Relaxed structures from a DFT study of N on Ge's site next to Si on Ge's site in Ge (Fd-3m); at the measured lattice

They can include metastable forms, forms that only their symmetry keeps from distorting, and reference structures, such as a clean host or a free molecule. Many lattices were held, and may come from another functional. Learned potentials proposed many of the starting structures, and made any amorphous part.

A supercell with the defect (62 Ge, 1 N and 1 Si atoms, charge +1), relaxed in HSE06:
64
Lattice="-11.3141 0.0001 0 -0.0001 11.3155 0 0 0 -11.3156" pbc="T T T"
N -2.06 9.256 -10.675
Ge -10.725 0.589 -10.602
Ge -4.893 0.661 -10.645
Ge -7.788 3.527 -10.604
Ge -2.12 3.541 -10.609
Ge -10.653 6.422 -10.645
Ge -4.89 6.425 -10.582
Ge -7.774 9.195 -10.609
Ge -0.858 7.966 -9.383
Ge -3.349 10.457 -9.383
Ge -6.333 2.089 -9.19
Ge -0.7 2.127 -9.206
Ge -3.538 4.944 -9.19
Ge -9.226 4.981 -9.19
Ge -6.371 7.777 -9.19
Ge -9.188 10.616 -9.206
Ge -7.782 0.709 -7.782
Ge -2.086 0.66 -7.836
Ge -10.606 3.533 -7.782
Ge -4.955 3.527 -7.775
Ge -7.787 6.36 -7.775
Ge -2.147 6.424 -7.838
Ge -10.654 9.229 -7.836
Ge -4.891 9.168 -7.838
Ge -9.192 2.122 -6.358
Ge -3.539 2.089 -6.395
Ge -6.369 4.946 -6.36
Ge -0.699 4.983 -6.398
Ge -9.225 7.776 -6.395
Ge -3.538 7.777 -6.357
Ge -6.331 10.617 -6.398
Ge -0.699 10.616 -6.36
Ge -2.12 9.195 -4.954
Ge -10.61 0.704 -4.935
Ge -4.949 0.709 -4.948
Ge -7.781 3.533 -4.947
Ge -2.126 3.527 -4.941
Ge -10.605 6.366 -4.948
Ge -4.955 6.36 -4.942
Ge -7.788 9.189 -4.941
Ge -6.371 2.123 -3.536
Ge -0.716 2.073 -3.487
Ge -9.192 4.944 -3.536
Ge -3.539 4.982 -3.503
Ge -6.333 7.776 -3.503
Ge -0.699 7.791 -3.542
Ge -9.242 10.599 -3.487
Ge -3.524 10.617 -3.542
Ge -7.795 0.704 -2.119
Ge -10.61 3.52 -2.119
Ge -4.948 3.534 -2.123
Ge -7.781 6.367 -2.123
Ge -2.085 6.422 -2.075
Ge -4.893 9.23 -2.075
Ge -2.129 0.591 -2.006
Ge -10.723 9.186 -2.006
Ge -9.242 2.072 -0.697
Ge -3.523 2.128 -0.715
Ge -0.699 4.946 -0.716
Ge -6.33 4.985 -0.714
Ge -9.186 7.792 -0.715
Ge -6.369 10.617 -0.716
Ge -3.346 7.969 -0.556
Si -0.952 10.363 -0.464

A supercell with the defect (62 Ge, 1 N and 1 Si atoms, charge +1), relaxed in PBEsol:
64
Lattice="-11.3141 0.0001 0 -0.0001 11.3155 0 0 0 -11.3156" pbc="T T T"
N -2.056 9.26 -10.675
Ge -10.731 0.584 -10.606
Ge -4.892 0.662 -10.644
Ge -7.788 3.527 -10.602
Ge -2.119 3.544 -10.609
Ge -10.652 6.423 -10.644
Ge -4.889 6.426 -10.584
Ge -7.77 9.197 -10.609
Ge -0.856 7.966 -9.384
Ge -3.349 10.46 -9.384
Ge -6.332 2.088 -9.189
Ge -0.701 2.125 -9.209
Ge -3.539 4.944 -9.188
Ge -9.227 4.983 -9.189
Ge -6.371 7.776 -9.188
Ge -9.189 10.614 -9.209
Ge -7.786 0.709 -7.785
Ge -2.091 0.659 -7.838
Ge -10.605 3.529 -7.785
Ge -4.955 3.527 -7.773
Ge -7.788 6.36 -7.773
Ge -2.142 6.426 -7.84
Ge -10.655 9.224 -7.838
Ge -4.889 9.174 -7.84
Ge -9.193 2.122 -6.357
Ge -3.54 2.09 -6.392
Ge -6.37 4.945 -6.358
Ge -0.698 4.98 -6.4
Ge -9.225 7.775 -6.392
Ge -3.539 7.777 -6.359
Ge -6.334 10.618 -6.4
Ge -0.698 10.617 -6.363
Ge -2.12 9.195 -4.959
Ge -10.611 0.703 -4.934
Ge -4.952 0.708 -4.949
Ge -7.782 3.532 -4.946
Ge -2.129 3.528 -4.938
Ge -10.606 6.363 -4.949
Ge -4.955 6.36 -4.94
Ge -7.786 9.187 -4.938
Ge -6.371 2.123 -3.535
Ge -0.717 2.073 -3.486
Ge -9.192 4.944 -3.535
Ge -3.54 4.985 -3.499
Ge -6.33 7.775 -3.499
Ge -0.701 7.789 -3.546
Ge -9.241 10.598 -3.486
Ge -3.526 10.614 -3.546
Ge -7.796 0.705 -2.118
Ge -10.609 3.519 -2.118
Ge -4.948 3.533 -2.122
Ge -7.782 6.366 -2.122
Ge -2.087 6.426 -2.072
Ge -4.889 9.228 -2.072
Ge -2.134 0.589 -2.008
Ge -10.725 9.181 -2.008
Ge -9.241 2.074 -0.692
Ge -3.522 2.13 -0.714
Ge -0.697 4.948 -0.717
Ge -6.327 4.987 -0.713
Ge -9.184 7.793 -0.714
Ge -6.367 10.619 -0.717
Ge -3.342 7.973 -0.551
Si -0.953 10.363 -0.47

A supercell with the defect (62 Ge, 1 N and 1 Si atoms, charge +1), relaxed in RPBE:
64
Lattice="-11.3141 0.0001 0 -0.0001 11.3155 0 0 0 -11.3156" pbc="T T T"
N -2.051 9.264 -10.68
Ge -10.732 0.583 -10.61
Ge -4.893 0.664 -10.641
Ge -7.789 3.526 -10.603
Ge -2.119 3.544 -10.61
Ge -10.651 6.422 -10.641
Ge -4.888 6.427 -10.588
Ge -7.77 9.196 -10.61
Ge -0.851 7.963 -9.379
Ge -3.353 10.465 -9.379
Ge -6.333 2.088 -9.19
Ge -0.7 2.126 -9.209
Ge -3.539 4.945 -9.19
Ge -9.226 4.982 -9.19
Ge -6.37 7.777 -9.19
Ge -9.189 10.615 -9.209
Ge -7.784 0.709 -7.783
Ge -2.092 0.662 -7.836
Ge -10.605 3.53 -7.783
Ge -4.955 3.528 -7.774
Ge -7.787 6.36 -7.774
Ge -2.14 6.426 -7.84
Ge -10.652 9.224 -7.836
Ge -4.889 9.175 -7.84
Ge -9.193 2.121 -6.356
Ge -3.539 2.09 -6.393
Ge -6.369 4.945 -6.359
Ge -0.7 4.981 -6.399
Ge -9.225 7.776 -6.393
Ge -3.538 7.777 -6.359
Ge -6.333 10.615 -6.398
Ge -0.699 10.617 -6.363
Ge -2.12 9.195 -4.958
Ge -10.611 0.703 -4.934
Ge -4.951 0.709 -4.948
Ge -7.782 3.533 -4.947
Ge -2.127 3.526 -4.939
Ge -10.605 6.364 -4.948
Ge -4.955 6.36 -4.942
Ge -7.788 9.188 -4.939
Ge -6.372 2.122 -3.534
Ge -0.721 2.07 -3.484
Ge -9.193 4.942 -3.535
Ge -3.539 4.982 -3.501
Ge -6.332 7.776 -3.501
Ge -0.7 7.792 -3.544
Ge -9.244 10.595 -3.484
Ge -3.523 10.616 -3.544
Ge -7.797 0.704 -2.118
Ge -10.61 3.518 -2.118
Ge -4.949 3.532 -2.123
Ge -7.782 6.366 -2.123
Ge -2.089 6.423 -2.076
Ge -4.892 9.226 -2.076
Ge -2.125 0.586 -2.002
Ge -10.729 9.19 -2.002
Ge -9.244 2.07 -0.691
Ge -3.521 2.129 -0.715
Ge -0.697 4.948 -0.717
Ge -6.329 4.985 -0.712
Ge -9.186 7.794 -0.715
Ge -6.367 10.618 -0.717
Ge -3.349 7.967 -0.56
Si -0.948 10.367 -0.471

A supercell with the defect (62 Ge, 1 N and 1 Si atoms, charge +1), relaxed in r2SCAN:
64
Lattice="-11.3141 0.0001 0 -0.0001 11.3155 0 0 0 -11.3156" pbc="T T T"
N -2.051 9.265 -10.681
Ge -10.721 0.593 -10.602
Ge -4.896 0.664 -10.644
Ge -7.787 3.527 -10.603
Ge -2.12 3.542 -10.61
Ge -10.65 6.419 -10.644
Ge -4.892 6.423 -10.582
Ge -7.773 9.196 -10.61
Ge -0.849 7.959 -9.374
Ge -3.357 10.466 -9.374
Ge -6.335 2.089 -9.188
Ge -0.7 2.127 -9.205
Ge -3.539 4.943 -9.19
Ge -9.225 4.98 -9.188
Ge -6.372 7.776 -9.19
Ge -9.188 10.615 -9.205
Ge -7.782 0.709 -7.782
Ge -2.087 0.663 -7.833
Ge -10.606 3.532 -7.782
Ge -4.955 3.528 -7.775
Ge -7.787 6.36 -7.775
Ge -2.147 6.422 -7.836
Ge -10.651 9.228 -7.833
Ge -4.893 9.168 -7.836
Ge -9.193 2.122 -6.357
Ge -3.541 2.09 -6.393
Ge -6.37 4.945 -6.359
Ge -0.698 4.982 -6.397
Ge -9.224 7.774 -6.393
Ge -3.539 7.776 -6.357
Ge -6.333 10.617 -6.397
Ge -0.699 10.616 -6.361
Ge -2.12 9.195 -4.956
Ge -10.61 0.704 -4.935
Ge -4.95 0.709 -4.948
Ge -7.782 3.533 -4.947
Ge -2.127 3.528 -4.941
Ge -10.605 6.365 -4.948
Ge -4.955 6.36 -4.942
Ge -7.787 9.188 -4.941
Ge -6.371 2.122 -3.535
Ge -0.716 2.075 -3.489
Ge -9.193 4.943 -3.535
Ge -3.541 4.98 -3.503
Ge -6.334 7.774 -3.503
Ge -0.7 7.79 -3.543
Ge -9.239 10.599 -3.489
Ge -3.526 10.616 -3.543
Ge -7.795 0.704 -2.119
Ge -10.61 3.52 -2.119
Ge -4.949 3.533 -2.123
Ge -7.781 6.366 -2.123
Ge -2.086 6.419 -2.078
Ge -4.896 9.23 -2.078
Ge -2.131 0.595 -2.011
Ge -10.719 9.185 -2.011
Ge -9.239 2.075 -0.697
Ge -3.524 2.128 -0.714
Ge -0.698 4.946 -0.716
Ge -6.331 4.984 -0.715
Ge -9.186 7.791 -0.714
Ge -6.369 10.617 -0.716
Ge -3.354 7.962 -0.564
Si -0.946 10.37 -0.471
